Relaxed crystal structures

SnIrO4 (P21/c), relaxed in r2SCAN:
{"group": "P2_1/c", "cell": {"a": 5.637, "b": 4.633, "c": 5.595, "beta": 110.43}, "sites": [["Sn", "2a", 0, 0, 0], ["Ir", "2d", 0.5, 0, 0.5], ["O", "4e", 0.1542, 0.1783, 0.3527], ["O", "4e", 0.3567, 0.6995, 0.6589]]}
